Relaxed surfaces of GdCuHg7Cd3Se8Te4 (P1)

Miller indices refer to the conventional cell with roughly a = 7.6 Å, b = 7.6 Å, c = 14.5 Å, alpha = 89.9°, beta = 90.2°, gamma = 120.1°. A slab's termination, or an adsorbate's site, needn't be the most stable one. Unless it was free, the lattice is the bulk crystal's, which may come from another functional.

A (100) slab (6 Cd, 2 Cu, 2 Gd, 14 Hg, 16 Se and 8 Te atoms, net moment 14 μB), relaxed in r2SCAN+rVV10 with the first 16 atoms held:
48
Lattice="7.6536 0 0 0.0486 14.4594 0 0 0 26.59" pbc="T T F"
Se 2.431 13.521 12.013
Hg 2.487 3.61 12.1
Hg 5.136 7.225 12.145
Se 5.083 2.697 12.194
Se 2.644 6.257 12.17
Se 5.113 9.907 12.163
Hg 2.615 10.863 12.179
Gd 5.035 14.408 12.318
Se 1.257 2.618 14.278
Se 6.474 6.272 14.272
Hg 1.32 7.227 14.293
Se 1.304 9.891 14.304
Hg 6.459 10.802 14.304
Hg 1.278 14.391 14.306
Hg 6.431 3.63 14.431
Se 6.423 13.477 14.525
Se 5.42 9.912 7.642
Se 5.239 2.718 7.653
Se 2.316 6.256 7.654
Se 2.342 13.651 7.802
Hg 3.432 11.416 8.037
Hg 4.365 7.651 8.098
Hg 3.04 3.876 8.33
Hg 4.511 0.351 8.364
Te 6.328 6.282 9.823
Te 1.481 9.902 9.817
Te 1.28 2.39 9.944
Cd 6.326 3.468 9.931
Te 6.584 13.535 9.938
Cu 1.483 14.271 9.926
Cd 1.363 7.102 9.996
Cd 6.444 10.682 9.988
Cd 5.081 7.18 16.301
Cd 2.497 3.624 16.426
Cd 2.673 10.705 16.381
Cu 5.04 14.304 16.402
Te 5.118 2.507 16.618
Te 2.614 13.561 16.627
Te 2.417 6.386 16.724
Te 5.339 9.952 16.728
Gd 0.031 0.864 17
Hg 7.26 4.214 18.415
Hg 7.445 11.766 18.448
Hg 0.261 7.964 18.462
Se 6.053 13.806 18.581
Se 1.454 2.567 18.682
Se 6.023 6.342 18.75
Se 1.595 10.051 18.797

A (100) slab (6 Cd, 2 Cu, 2 Gd, 14 Hg, 16 Se and 8 Te atoms, net moment 14 μB), relaxed in r2SCAN+rVV10 with the first 16 atoms held:
48
Lattice="7.6536 0 0 0.0486 14.4594 0 0 0 26.4854" pbc="T T F"
Te 1.292 2.367 12.189
Cd 6.301 3.336 12.178
Te 6.454 6.16 12.187
Cd 1.486 7.019 12.196
Te 1.283 9.816 12.213
Cd 6.272 10.743 12.199
Te 6.631 13.538 12.179
Cu 1.481 14.266 12.187
Se 2.431 13.521 14.272
Hg 2.487 3.61 14.359
Se 2.644 6.257 14.43
Hg 5.136 7.225 14.404
Se 5.113 9.907 14.423
Hg 2.615 10.863 14.438
Se 5.083 2.697 14.453
Gd 5.035 14.408 14.577
Se 6.314 6.386 7.689
Se 1.588 9.85 7.699
Se 1.379 2.587 7.781
Se 6.28 13.671 7.834
Hg 7.351 11.429 8.164
Hg 6.954 4.028 8.341
Hg 0.875 7.46 8.451
Gd 0.111 0.856 9.572
Se 5.302 10.046 9.836
Se 5.258 2.501 9.877
Hg 2.528 3.623 9.95
Se 2.728 6.279 9.96
Hg 5.283 7.407 9.975
Hg 2.733 10.637 10.005
Hg 4.759 13.992 10.004
Se 2.287 13.422 10.089
Se 1.145 2.572 16.393
Se 6.526 6.281 16.486
Se 1.338 9.802 16.532
Se 6.539 13.341 16.598
Hg 1.446 14.347 16.74
Hg 1.489 7.146 16.751
Hg 6.399 10.66 16.75
Hg 6.336 3.699 16.924
Cu 4.895 14.364 17.915
Cd 2.912 3.489 18.069
Cd 4.827 7.218 18.226
Cd 2.996 10.914 18.213
Te 5.195 2.217 18.867
Te 2.759 13.518 18.967
Te 2.477 6.048 19.062
Te 5.344 9.758 19.129

A (010) slab (6 Cd, 2 Cu, 2 Gd, 14 Hg, 16 Se and 8 Te atoms, net moment 14 μB), relaxed in r2SCAN+rVV10 with the first 16 atoms held:
48
Lattice="7.6103 0 0 0.0558 14.4593 0 0 0 26.7786" pbc="T T F"
Hg 6.256 3.611 12.332
Te 1.252 4.609 12.294
Se 6.23 8.142 12.342
Te 1.243 12.058 12.311
Cu 1.12 0.159 12.439
Se 6.459 0.936 12.404
Hg 6.395 10.783 12.392
Cd 1.141 7.405 12.469
Se 2.448 0.895 14.31
Hg 2.517 10.806 14.43
Hg 5.008 0.019 14.461
Se 5.003 4.519 14.495
Hg 4.991 7.183 14.511
Se 5.02 11.792 14.463
Hg 2.505 3.552 14.56
Se 2.493 8.158 14.594
Se 1.283 4.406 7.658
Se 6.147 8.005 7.741
Se 1.446 11.74 7.71
Se 6.118 0.891 7.833
Hg 7.032 10.319 8.256
Hg 0.767 6.817 8.408
Hg 0.756 14.099 8.446
Hg 6.723 3.346 8.546
Cd 2.492 3.762 9.906
Cd 2.586 11.08 10.033
Se 5.206 11.621 9.985
Se 5.019 4.559 10.112
Hg 5.137 7.294 10.086
Te 2.46 8.226 10.105
Gd 5.178 14.369 10.225
Te 2.324 0.952 10.279
Cd 6.316 3.721 16.69
Se 1.248 4.55 16.684
Te 6.227 8.275 16.749
Cd 6.322 11.172 16.703
Gd 1.426 14.324 16.667
Hg 1.246 7.262 16.798
Se 1.341 11.568 16.764
Te 6.129 0.887 16.863
Cu 4.313 14.303 18.298
Hg 2.888 3.25 18.37
Cd 4.463 6.914 18.444
Hg 3.212 10.293 18.709
Se 2.3 0.842 19.037
Se 2.228 8.002 19.142
Te 5.147 12.072 19.059
Te 5.217 4.413 19.194

A (2-10) slab (9 Cd, 3 Cu, 3 Gd, 21 Hg, 24 Se and 12 Te atoms, net moment 21 μB), relaxed in r2SCAN+rVV10 with the first 24 atoms held:
72
Lattice="13.2394 0 0 0.0241 14.4594 0 0 0 24.5275" pbc="T T F"
Cu 2.132 0.211 11.501
Cd 2.115 7.457 11.495
Hg 6.731 0.075 11.596
Se 6.704 4.575 11.574
Se 11.104 4.565 11.628
Te 2.286 4.661 11.615
Hg 6.692 7.239 11.552
Hg 11.09 7.246 11.596
Se 6.748 11.848 11.562
Te 2.281 12.11 11.578
Se 11.105 11.775 11.658
Gd 11.1 0.064 11.809
Te 4.308 0.943 12.738
Se 0.271 0.956 12.837
Hg 8.873 3.669 12.818
Se 8.87 8.199 12.775
Te 4.448 8.322 12.82
Hg 0.025 3.613 12.885
Cd 4.606 3.739 12.93
Se 13.238 8.219 12.856
Hg 8.825 10.841 12.93
Hg 0.167 10.866 12.868
Cd 4.582 11.146 12.884
Se 8.797 0.994 13.032
Te 8.82 4.398 7.519
Te 8.984 11.921 7.491
Se 0.014 4.377 7.611
Se 4.413 4.281 7.676
Se 0.051 11.666 7.673
Se 4.355 11.79 7.686
Hg 0.32 6.768 8.392
Cd 8.748 6.938 8.449
Hg 4.812 6.613 8.464
Hg 0.071 14.055 8.572
Cu 8.711 14.151 8.581
Hg 6.69 11.186 8.681
Hg 2.19 10.839 8.929
Se 6.638 0.773 9.022
Te 10.874 0.956 8.978
Hg 6.636 3.511 9.003
Hg 2.17 3.706 8.959
Se 2.437 8.146 8.973
Te 11.172 8.222 8.975
Cd 11.115 3.822 9.051
Se 6.622 8.314 9.076
Cd 11.111 11.097 9.056
Se 2.213 0.941 9.201
Gd 4.37 13.68 9.665
Cu 8.887 0.315 15.342
Cd 8.826 7.469 15.335
Se 0.052 4.567 15.419
Se 4.458 4.654 15.424
Hg 0.071 7.367 15.433
Se 0.176 11.922 15.359
Te 8.906 12.148 15.399
Hg 0.024 0.383 15.467
Te 8.753 4.615 15.484
Hg 4.551 7.597 15.487
Se 4.433 11.612 15.53
Gd 4.57 14.374 15.575
Hg 2.284 3.284 15.925
Hg 6.399 3.067 16.01
Hg 1.957 10.246 16.047
Cd 11.2 10.65 15.957
Cd 11.107 3.278 16.055
Hg 6.89 10.437 16.067
Se 6.925 0.715 16.717
Te 10.934 0.69 16.844
Se 2.281 0.89 16.843
Se 2.303 7.899 16.842
Se 6.715 8.041 16.869
Te 11.08 8.11 16.912

A (110) slab (9 Cd, 3 Cu, 3 Gd, 21 Hg, 24 Se and 12 Te atoms, net moment 21 μB), relaxed in r2SCAN+rVV10 with the first 24 atoms held:
72
Lattice="13.2276 0 0 0.0602 14.4593 0 0 0 24.5558" pbc="T T F"
Se 11.047 13.538 11.499
Cd 2.206 3.348 11.625
Hg 11.04 3.628 11.618
Cd 2.18 10.755 11.617
Te 2.338 6.172 11.704
Se 6.782 6.295 11.674
Hg 6.759 10.825 11.686
Hg 11.121 10.881 11.739
Hg 6.663 3.653 11.795
Se 11.145 6.274 11.753
Te 2.505 13.55 11.773
Se 6.621 13.5 11.856
Se 8.889 2.64 12.897
Hg 8.941 7.25 12.934
Se 8.926 9.913 12.931
Hg 8.908 14.413 12.912
Te 4.493 2.378 12.952
Se 0.017 2.714 12.994
Cd 4.664 7.031 13.047
Hg 0.092 7.242 12.969
Te 4.483 9.827 12.956
Se 0.067 9.924 12.97
Cu 4.673 14.277 13.024
Gd 13.155 14.425 13.057
Te 8.985 6.363 7.562
Se 0.139 6.443 7.73
Se 4.514 6.605 7.696
Se 4.433 13.65 7.743
Te 9.054 13.825 7.774
Se 13.132 13.777 7.786
Cd 8.818 3.818 8.53
Hg 13.182 4.051 8.55
Hg 3.965 4.302 8.467
Hg 0.13 11.357 8.469
Hg 4.595 11.261 8.634
Cd 8.799 11.266 8.575
Hg 2.125 14.15 9.047
Te 11.102 2.35 9.146
Se 2.21 2.605 9.086
Se 6.46 2.871 9.133
Hg 6.745 6.926 9.066
Hg 2.272 7.215 9.081
Te 11.126 9.825 9.109
Se 2.306 9.971 9.083
Gd 6.515 0.104 9.249
Cd 11.209 6.958 9.182
Se 6.701 9.845 9.174
Cu 11.235 14.185 9.167
Gd 6.6 0.897 14.865
Se 4.605 13.55 15.332
Cd 9.015 3.443 15.505
Se 0.168 6.217 15.467
Cd 8.924 10.808 15.451
Hg 4.622 3.641 15.632
Se 4.435 6.341 15.583
Te 8.877 6.278 15.561
Hg 0.184 10.77 15.593
Hg 4.61 10.779 15.609
Te 9.12 13.665 15.596
Se 0.191 13.569 15.66
Hg 0.144 3.343 15.765
Cu 11.353 0.289 15.994
Hg 2.41 0.452 15.999
Cd 11.278 7.586 16.126
Hg 2.101 7.794 16.085
Hg 6.53 7.777 16.156
Se 6.792 2.757 16.829
Se 2.44 2.844 16.897
Se 2.408 10.142 16.925
Se 6.804 10.167 16.922
Te 11.128 2.556 17.036
Te 11.153 10.119 17.059
